Relaxed structures from a DFT study of gaseous YMe3; name: trimethylyttrium

They can include metastable forms and fragments. An ion may have rearranged or come apart. Learned potentials proposed many of the starting structures.

The neutral form of YMe3 (3 C, 9 H and 1 Y atoms, singlet), relaxed in ωB97X-D3(BJ):
13
pbc="F F F"
Y -0.548 -0.205 -0.12
C 0.848 -2.033 -0.593
H 1.575 -1.798 -1.396
H 1.443 -2.332 0.293
H 0.318 -2.95 -0.923
C -0.65 0.381 2.152
H -0.412 1.451 2.309
H 0.078 -0.195 2.758
H -1.637 0.217 2.63
C -0.297 1.615 -1.581
H 0.555 1.469 -2.275
H -1.177 1.823 -2.223
H -0.096 2.556 -1.031

The cation of YMe3 (3 C, 9 H and 1 Y atoms, charge +1, doublet), relaxed in ωB97X-D3(BJ):
13
pbc="F F F"
Y 1.055 0.424 0.09
C 0.92 -1.767 -0.415
H 1.412 -1.958 -1.388
H 1.366 -2.467 0.316
H -0.139 -2.058 -0.551
C -0.644 0.463 2.128
H -0.219 0.957 3.01
H -0.661 -0.635 2.088
H -1.327 1.03 1.478
C -0.261 1.392 -1.46
H 0.239 1.369 -2.448
H -1.193 0.808 -1.579
H -0.548 2.443 -1.269

The anion of YMe3 (3 C, 9 H and 1 Y atoms, charge -1, doublet), relaxed in ωB97X-D3(BJ):
13
pbc="F F F"
Y -0.885 -0.329 -0.191
C 0.816 -1.944 -0.669
H 0.831 -2.248 -1.736
H 1.827 -1.548 -0.438
H 0.698 -2.876 -0.077
C -0.606 0.278 2.108
H 0.4 0.707 2.295
H -0.715 -0.586 2.795
H -1.342 1.04 2.439
C -0.333 1.62 -1.466
H 0.685 1.988 -1.22
H -0.348 1.434 -2.56
H -1.029 2.464 -1.28
